Relaxed structures: amorphous Ge30S49Te21

A learned potential made each cell by melting and quenching, and DFT then relaxed it at 0 K.

A cell of the glass, with its volume free (Ge30S49Te21), relaxed in r2SCAN+rVV10:
100
Lattice="14.4999 0 0 0 14.4999 0 0 0 14.4999" pbc="T T T"
S 14.379 5.042 0.096
Ge 12.331 4.373 0.635
S 1.381 12.674 0.565
S 8.827 3.807 0.651
Ge 13.889 11.597 0.701
Ge 7.332 7.919 0.868
Ge 9.408 5.876 1.193
S 12.071 2.316 1.446
S 7.205 10.067 1.442
S 12.095 12.771 1.444
Te 4.545 4.502 1.859
S 10.745 9.289 1.89
S 11.46 5.874 2.06
Te 14.365 9.455 2.111
Ge 9.996 2.744 2.228
Te 3.531 7.084 2.175
S 8.724 0.979 2.648
S 7.93 6.674 2.643
Ge 2.362 12.504 2.567
S 3.41 10.504 2.706
Ge 8.947 10.183 2.82
S 3.84 14.146 2.795
S 9.104 12.382 3.098
Te 1.161 2.609 3.487
Te 1.152 6.34 3.581
Ge 12.215 9.477 3.572
Ge 2.266 0.389 4.251
Te 5.316 3.886 4.343
S 1.041 12.991 4.296
S 10.194 3.44 4.363
Te 5.262 7.853 4.649
Ge 9.405 1.362 4.732
Ge 4.477 10.355 4.664
S 8.91 9.149 4.782
S 6.201 11.778 4.779
S 12.237 11.298 4.89
Ge 10.319 12.456 4.96
S 11.183 0.016 5.071
Te 12.34 7.368 5.245
Ge 2.942 3.17 5.254
S 7.576 1.111 5.937
Te 1.999 7.306 6.04
Ge 7.693 10.612 5.952
S 3.208 1.099 6.157
S 3.176 10.89 6.43
S 9.102 12.088 6.844
Ge 2.397 4.841 7.006
Te 13.952 8.343 7.247
Te 6.51 8.706 7.345
Te 13.683 13.128 7.346
Ge 11.567 2.406 7.48
Te 14.099 1.372 7.568
Te 10.16 6.884 7.74
Ge 8.37 1.575 7.981
S 4.436 5.01 8.004
S 8.47 3.823 8.069
Te 0.101 4.567 8.204
Ge 4.384 10.083 8.166
S 10.277 0.632 8.45
Te 11.496 9.042 8.858
Te 1.166 12.482 9.094
S 6.544 1.032 9.176
Te 2.821 8.273 9.229
S 5.231 11.783 9.353
S 11.848 3.521 9.582
S 2.911 2.166 9.787
Ge 9.748 3.986 9.906
Ge 4.071 4.074 10.015
S 11.853 11.85 10.11
S 8.559 10.199 10.159
Ge 1.252 3.593 10.315
Te 9.29 6.507 10.425
S 8.91 13.667 10.826
Ge 6.95 2.185 11.04
S 13.642 6.53 11.047
Ge 6.473 10.712 10.959
S 0.446 13.716 11.048
S 2.538 5.248 11.138
S 5.938 4.172 11.198
Te 1.504 9.744 11.184
Ge 9.867 11.695 11.176
S 5.641 8.752 11.431
Ge 11.689 7.809 11.465
S 9.042 2.655 11.571
S 14.333 2.87 11.823
Ge 13.137 12.676 11.788
Ge 13.511 4.868 12.483
Ge 7.661 13.706 12.637
S 6.196 0.907 12.703
S 12.009 14.314 12.755
S 6.41 11.868 12.882
S 11.391 4.536 13.106
S 13.596 10.879 13.08
Te 2.159 8.16 13.345
S 10.129 11.044 13.288
Ge 4.587 9.384 13.512
S 9.033 7.293 14.013
Ge 10.805 13.019 14.118
S 5.442 7.32 14.425
S 8.892 14.127 14.48

A cell of the glass, with its volume free (Ge30S49Te21), relaxed in r2SCAN+rVV10:
100
Lattice="14.6782 0 0 0 14.6782 0 0 0 14.6782" pbc="T T T"
S 5.428 10.857 0.215
Ge 12.59 3.161 0.251
Ge 9.304 4.108 0.277
S 4.233 4.968 0.628
S 3.293 13.521 0.675
Ge 10.081 8.536 0.846
Ge 12.588 6.682 0.903
Ge 4.322 7.086 1.377
Ge 7.06 9.824 1.367
Ge 13.53 0.167 1.517
Ge 4.321 0.666 1.492
S 11.1 14.608 1.629
S 2.517 1.925 1.727
Ge 3.934 11.672 1.701
S 1.954 10.62 1.76
S 8.583 2.784 1.924
Te 10.236 6.056 1.93
Ge 1.12 6.561 1.869
Ge 3.23 3.95 2.376
S 12.262 3.246 2.468
Te 8.441 11.671 2.52
Ge 10.528 1.812 2.582
S 13.822 7.392 2.604
S 1.07 4.506 2.707
Te 6.412 7.765 2.798
S 2.805 7.477 2.977
Te 10.214 9.7 3.175
S 13.733 11.469 3.352
S 5.352 0.386 3.463
Ge 1.293 11.528 3.714
S 4.833 4.285 3.837
S 4.751 11.559 3.771
S 1.827 13.685 4.101
Ge 4.045 13.574 4.486
S 9.889 1.784 4.724
S 13.277 0.243 4.903
Ge 12.965 12.716 5.02
S 10.725 12.766 5.215
S 1.833 10.133 5.385
Ge 11.171 0.248 5.653
S 13.01 8.743 5.798
Ge 4.534 4.077 6.134
S 3.101 2.174 6.155
Ge 14.606 10.133 6.544
S 2.947 5.777 6.551
S 4.58 13.514 6.655
S 13.879 12.173 6.947
S 13.653 2.64 6.982
Te 6.993 1.921 7.243
Ge 4.518 1.014 7.335
S 14.215 5.749 7.345
S 10.741 0.555 7.832
S 7.667 5.723 7.848
Ge 13.413 7.762 7.768
S 1.02 14.642 8.159
Ge 11.977 2.345 8.409
S 10.673 4.146 8.516
Ge 3.705 6.157 8.562
S 4.881 8.08 8.628
S 0.233 9.241 8.556
Ge 0.143 1.899 8.732
Te 7.321 13.384 8.697
Ge 6.713 3.962 8.85
Te 8.523 9.344 8.76
S 11.517 7.678 8.943
Ge 6.938 7.384 9.144
Ge 0.455 5.283 9.328
S 1.615 3.386 9.404
Te 6.39 10.986 9.539
S 4.258 0.87 9.571
S 4.683 4.411 9.626
Te 2.738 11.698 9.623
Ge 11.584 5.654 9.909
Ge 2.446 14.29 9.861
S 2.05 6.668 10.028
S 13.125 1.749 10.217
Te 12.839 12.894 10.432
S 7.892 3.326 10.689
Te 9.129 13.928 10.744
S 13.544 5.318 10.916
S 6.746 6.859 11.326
Te 11.786 10.681 11.602
Ge 8.244 5.27 11.696
S 10.336 6.078 11.739
Te 1.468 0.457 12.083
Te 1.789 11.027 12.109
Ge 0.039 12.961 12.212
Te 7.592 12.774 12.711
S 10.712 2.977 13.711
Te 11.019 12.121 13.802
S 7.623 5.019 13.877
Te 1.334 6.769 13.933
Te 3.52 8.45 13.98
S 13.79 1.505 14.229
Te 5.736 1.726 14.321
S 13.499 5.12 14.308
S 11.953 8.417 14.304
S 8.329 9.063 14.299
Te 7.879 0.06 14.614
Te 13.701 12.423 14.629

A cell of the glass, with its volume free (Ge30S49Te21), relaxed in r2SCAN+rVV10:
100
Lattice="14.4754 0 0 0 14.4754 0 0 0 14.4754" pbc="T T T"
Ge 10.352 7.601 0.173
Ge 8.206 10.454 0.232
Te 1.732 0.865 0.275
Ge 0.061 2.903 0.386
S 4.591 3.695 0.414
S 7.748 2.794 0.534
S 10.081 5.388 0.645
S 1.289 4.786 0.888
Te 12.724 7.223 1.22
Ge 5.441 5.618 1.281
S 8.764 8.612 1.382
Te 3.954 7.785 1.452
Te 14.153 9.466 1.747
Te 10.657 2.082 1.959
Te 6.742 11.66 2.066
S 11.541 12.817 2.205
Te 13.083 3.136 2.543
Te 2.536 1.107 2.943
S 4.937 1.449 2.953
S 6.744 4.888 2.96
Ge 1.564 3.813 3.307
Ge 10.983 0.015 3.51
Ge 12.608 11.222 3.484
S 0.146 12.524 3.493
Ge 5.258 3.476 3.893
Te 4.185 8.625 4.013
S 3.446 4.712 4.138
Te 6.719 9.793 4.068
S 8.899 13.828 4.109
S 12.512 0.444 5.116
S 3.248 12.122 5.343
S 0.799 6.216 5.419
Ge 1.006 11.906 5.393
S 11.983 7.895 5.746
S 11.838 11.594 5.715
S 6.232 3.267 5.894
S 0.578 9.778 5.939
S 9.53 2.372 6.013
Ge 8.582 0.319 6.07
S 3.12 1.204 6.333
Te 6.899 6.814 6.427
Ge 12.889 9.831 6.475
S 6.494 14.181 6.624
Ge 13.428 6.498 6.679
Ge 11.21 1.086 6.795
Te 8.937 10.768 6.781
Ge 5.252 1.539 6.896
S 12.268 4.59 6.855
Ge 2.813 13.532 7.018
S 0.62 13.29 7.155
Ge 1.87 6.658 7.353
S 3.309 8.351 7.51
S 9.951 13.928 7.611
S 3.277 5.03 7.945
Ge 4.795 6.695 7.977
S 12.615 1.471 8.473
S 0.016 7.129 8.536
Te 6.779 10.397 8.453
Ge 7.609 7.97 8.653
S 12.637 9.921 8.686
Ge 12.734 3.643 8.83
Ge 10.407 9.953 8.788
S 4.115 13.042 8.753
S 4.972 2.086 9.03
S 9.782 7.815 9.148
S 8.486 2.515 9.168
S 0.38 3.725 9.509
Ge 6.777 1.385 10.109
Te 5.965 6.788 10.28
Te 1.696 10.478 10.338
S 7.312 13.683 10.275
S 11.4 4.42 10.443
Ge 2.758 12.829 10.544
S 10.009 11.256 10.588
Te 13.069 13.311 10.683
Te 0.958 0.21 11.033
Ge 9.625 3.136 10.967
Ge 0.453 4.27 11.685
S 8.486 4.845 11.807
Ge 14.208 11.329 11.861
S 6.116 2.217 12.043
S 2.416 3.267 12.117
Ge 6.296 12.903 12.144
S 12.899 9.544 12.224
Ge 10.729 10.079 12.339
S 4.092 13.396 12.302
S 9.863 1.406 12.352
Te 0.506 6.813 12.362
Te 3.257 6.872 12.475
S 9.963 7.968 12.46
Te 6.723 10.337 12.471
S 13.376 3.199 12.964
Ge 7.789 1.434 13.253
Ge 2.969 4.645 13.78
S 0.709 11.982 13.766
Ge 8.289 4.747 14.006
S 7.225 13.882 13.986
S 6.734 6.345 14.085
S 10.215 11.349 14.097
Te 1.679 9.827 14.233

A cell of the glass, with its volume free (Ge30S49Te21), relaxed in r2SCAN+rVV10:
100
Lattice="14.3104 0 0 0 14.3104 0 0 0 14.3104" pbc="T T T"
S 3.898 11.034 0.431
S 0.424 1.237 0.478
Ge 12.97 6.692 0.452
Ge 9.651 0.122 0.851
Ge 2.081 6.226 0.937
S 7.628 1.345 1.25
Te 11.203 2.558 1.231
S 2.324 8.446 1.164
Ge 0.403 13.532 1.355
Ge 3.856 12.982 1.519
S 0.108 5.44 1.598
S 6.55 10.135 1.622
S 11.172 6.892 1.729
S 7.131 4.465 1.832
Ge 6.747 6.612 1.844
S 10.228 10.425 1.907
S 13.709 9.293 2.418
Ge 13.544 1.708 2.516
Te 4.87 3.233 2.459
Ge 3.663 5.568 2.739
S 12.984 13.673 2.691
Ge 11.576 8.861 2.78
Ge 8.352 9.665 2.827
S 2.052 13.041 2.797
S 5.536 13.272 2.946
S 5.021 7.245 3.106
S 8.428 7.445 3.095
S 9.641 13.808 3.12
S 2.58 2.293 3.235
Ge 8.39 1.27 3.31
Ge 5.918 11.149 3.534
Te 10.092 3.317 3.64
S 4.162 10.166 4.493
S 2.451 5.647 4.604
Te 0.501 9.489 4.61
S 7.799 10.831 4.682
S 13.133 5.805 4.871
S 11.041 8.721 4.926
Ge 5.853 3.064 4.999
S 7.053 1.199 5.126
Ge 2.445 3.466 5.073
Ge 11.793 1.698 5.182
S 7.03 4.906 5.371
Ge 13.012 7.923 5.658
Te 14.125 13.103 6.205
S 10.254 0.275 6.334
S 0.679 2.937 6.298
S 4.173 2.824 6.413
Ge 4.093 10.925 6.615
Te 4.268 13.51 6.649
Ge 13.649 4.72 6.746
S 2.152 9.927 7.195
Te 11.504 3.36 7.344
Ge 11.883 13.598 7.387
S 8.471 6.832 7.489
Ge 6.784 5.317 7.618
Te 4.428 6.509 7.622
S 12.756 7.962 7.837
S 5.71 10.217 8.028
Te 0.925 11.734 8.42
Te 0.264 6.389 8.509
S 11.159 11.826 8.492
Te 13.261 1.219 8.86
Te 7.796 3.245 8.9
S 7.615 13.603 8.867
Ge 5.362 13.526 9.017
Te 2.378 4.176 9.505
Ge 8.814 7.296 9.627
S 9.126 9.5 9.574
S 4.49 1.096 9.947
Te 4.73 11.193 10.01
S 10.669 6.233 10.217
Te 3.581 6.627 10.186
Ge 11.708 12.559 10.534
Ge 6.236 2.28 10.739
S 6.895 6.888 10.707
Te 14.076 13.545 10.776
Te 12.822 3.069 10.975
Ge 8.298 13.601 11.006
S 10.416 14.306 11.053
Te 1.127 2.893 11.638
Ge 9.653 9.968 11.697
S 2.052 9.855 11.942
S 11.712 10.812 11.888
S 7.45 1.025 12.141
S 3.054 13.295 12.136
Ge 10.401 6.328 12.408
Te 5.204 3.859 12.549
Ge 7.004 5.748 12.655
Te 7.888 11.624 12.666
S 1.983 6.27 12.972
S 12.26 5.328 13.126
S 8.94 4.821 13.175
S 9.737 8.314 13.225
Ge 2.257 11.589 13.349
Ge 1.364 8.376 13.466
S 13.464 8.521 13.564
Te 4.128 0.362 13.855
S 6.254 7.328 14.07
S 0.21 11.878 14.142

A cell of the glass, with its volume free (Ge30S49Te21), relaxed in r2SCAN+rVV10:
100
Lattice="14.2451 0 0 0 14.2451 0 0 0 14.2451" pbc="T T T"
Te 11.081 8.359 0.035
Te 12.119 12.325 0.396
Te 9.715 10.705 0.464
S 5.841 4.95 0.582
S 3.272 7.962 0.569
Ge 12.883 5.21 0.901
Ge 1.879 6.289 0.921
Te 1.994 0.358 0.952
S 7.644 13.542 0.985
Ge 7.169 6.703 1.089
S 14.06 7.07 1.32
S 8.558 2.79 1.6
S 13.92 3.361 1.565
Ge 9.667 6.924 1.676
Te 0.745 10.715 1.753
S 10.943 5.106 2.039
Ge 7.21 1.121 2.239
S 5.001 1.452 2.427
Ge 2.859 9.255 2.376
S 4.648 10.666 2.386
S 2.674 5.177 2.709
S 5.959 7.249 2.894
Ge 8.689 9.993 2.943
Ge 0.783 4.151 3.326
Ge 6.267 9.426 3.282
Te 10.615 13.47 3.371
S 9.666 8.086 3.624
Te 13.264 9.968 3.843
S 0.164 13.641 3.948
S 5.683 4.194 4.225
S 7.682 1.088 4.416
S 12.245 2.212 4.41
S 1.702 2.46 4.407
Ge 5.622 2.005 4.526
Te 2.549 7.795 4.509
S 13.841 5.569 4.596
Ge 12.634 12.388 4.556
Te 8.713 11.95 4.667
Ge 14.163 1.279 5.113
Ge 12.355 4.157 5.469
S 10.293 4.971 5.608
Te 6.563 9.743 5.871
Te 2.065 10.104 5.917
S 4.439 1.126 6.178
Te 6.261 4.988 6.439
Ge 10.671 9.366 6.85
Te 12.218 11.993 7.141
Ge 4.262 9.73 7.221
S 1.668 13.206 7.153
S 10.516 1.423 7.277
S 7.351 3.034 7.312
S 13.232 3.788 7.512
Ge 10.509 6.139 7.543
S 8.596 7.347 7.492
S 12.167 7.552 7.603
Te 0.314 0.95 7.661
Ge 5.368 2.196 7.938
S 4.446 7.543 7.898
S 8.098 13.199 8.008
Ge 10.339 13.615 8.172
Ge 11.459 2.952 8.622
S 4.2 3.93 8.713
S 10.094 10.206 8.975
Ge 1.802 12.08 9.09
S 10.23 4.701 9.233
Te 4.328 11.411 9.193
Ge 8.744 8.545 9.408
Te 0.216 10.07 9.51
S 5.322 0.683 9.616
Ge 7.445 0.066 9.834
Ge 1.744 7.646 9.934
Ge 5.266 7.725 9.988
S 6.778 9.415 10.025
Te 0.854 4.082 10.106
S 8.547 1.959 10.204
S 10.845 13.27 10.319
S 6.396 5.829 10.525
S 12.21 2.258 10.608
S 1.363 13.675 10.6
Te 3.197 2.827 10.683
Ge 10.396 1.064 11.075
S 9.679 7.464 11.096
S 3.599 8.05 11.356
S 7.409 13.045 11.722
S 0.285 7.651 11.811
Ge 7.857 6.581 12.035
Te 12.942 10.936 12.085
Ge 0.389 5.506 12.214
Ge 0.725 12.451 12.363
S 8.927 4.801 12.929
S 6.382 1.979 13.048
S 12.554 4.941 12.982
Ge 7.918 0.35 13.254
S 10.052 1.045 13.267
Te 2.806 11.2 13.301
S 2.082 4.845 13.518
S 7.005 8.052 13.532
Te 3.926 13.7 13.522
S 0.042 14.144 13.753
Ge 7.439 3.626 14.113

A cell of the glass, with its volume free (Ge30S49Te21), relaxed in r2SCAN+rVV10:
100
Lattice="14.3302 0 0 0 14.3302 0 0 0 14.3302" pbc="T T T"
Te 13.611 9.681 0.163
Te 8.317 10.643 0.487
Ge 4.504 10.785 0.474
S 2.64 12.068 0.486
Ge 3.44 14.164 0.456
Te 13.572 6.976 0.576
Te 8.367 0.669 0.719
Ge 1.947 1.834 0.859
S 14.106 2.375 0.993
Te 8.99 6.37 1.005
S 3.59 8.784 1.012
Te 5.806 3.472 1.147
S 13.844 13.225 1.405
Te 1.587 5.909 1.606
S 11.927 10.341 1.803
Te 6.381 11.614 2.096
Ge 10.982 3.352 2.304
Ge 13.379 0.823 2.379
S 11.185 1.129 2.382
Te 4.743 0.437 2.69
Ge 13.006 11.866 2.995
Te 2.806 2.381 3.232
S 5.749 7.199 3.205
Te 10.252 7.598 3.151
Ge 3.836 8.439 3.199
S 12.505 4.448 3.529
S 9.186 3.787 3.602
Te 1.872 7.006 4.086
S 0.327 10.904 4.174
S 11.342 12.757 4.198
S 3.946 10.432 4.309
S 14.31 0.726 4.432
Ge 10.606 5.347 4.382
Te 7.833 0.849 4.564
S 5.114 4.35 5.309
Ge 5.775 6.498 5.312
S 7.334 9.751 5.266
Ge 12.531 14.19 5.474
Ge 5.219 9.735 5.993
Te 6.499 13.268 6.016
S 11.533 1.788 6.067
Ge 0.643 11.884 6.149
S 10.474 8.706 6.211
S 7.764 6.26 6.252
Ge 9.494 1.03 6.526
S 2.483 13.159 6.473
S 10.631 5.036 6.611
S 4.486 7.737 6.635
Ge 8.315 8.388 6.717
S 13.528 7.295 6.758
S 4.135 1.765 7.201
S 13.292 12.941 7.157
Ge 5.514 3.526 7.346
Ge 11.387 6.991 7.31
S 1.305 10.18 7.463
S 9.867 13.458 7.612
S 5.095 11.012 7.832
S 2.199 5.838 7.932
Ge 2.919 11.608 8.025
S 13.469 4.111 8.192
Te 7.906 2.446 8.262
Ge 6.606 0.067 8.375
Ge 0.054 6.113 8.465
S 11.386 10.645 8.607
S 7.935 9.024 8.817
S 4.557 0.803 8.955
S 5.223 4.782 9.173
S 13.077 1.011 9.497
S 10.867 7.044 9.484
Ge 10.06 9.15 9.548
S 3.475 8.7 9.588
Ge 3.02 4.733 9.696
Ge 9.61 13.902 9.85
S 2.192 2.678 9.928
Ge 12.752 3.153 10.067
S 7.392 13.271 10.115
S 10.598 3.553 10.223
S 2.838 12.248 10.171
S 14.138 7.38 10.275
Ge 10.942 11.853 10.481
Ge 1.93 7.723 10.866
Ge 3.445 10.302 11.186
Ge 9.724 1.722 11.346
S 12.914 12.277 11.512
Ge 13.048 0.17 11.556
S 2.871 5.832 11.624
S 9.933 10.107 11.564
S 13.728 3.873 11.945
Ge 1.231 2.613 11.957
Te 7.581 3.525 12.008
S 0.821 0.433 12.332
S 1.788 9.318 12.413
Te 5.707 10.384 12.504
Te 4.819 0.081 12.632
S 11.451 1.106 12.798
Ge 6.525 1.793 13.628
S 2.59 3.301 13.585
Te 6.086 5.459 13.557
Te 9.624 12.973 13.777
Te 10.741 4.5 14.315
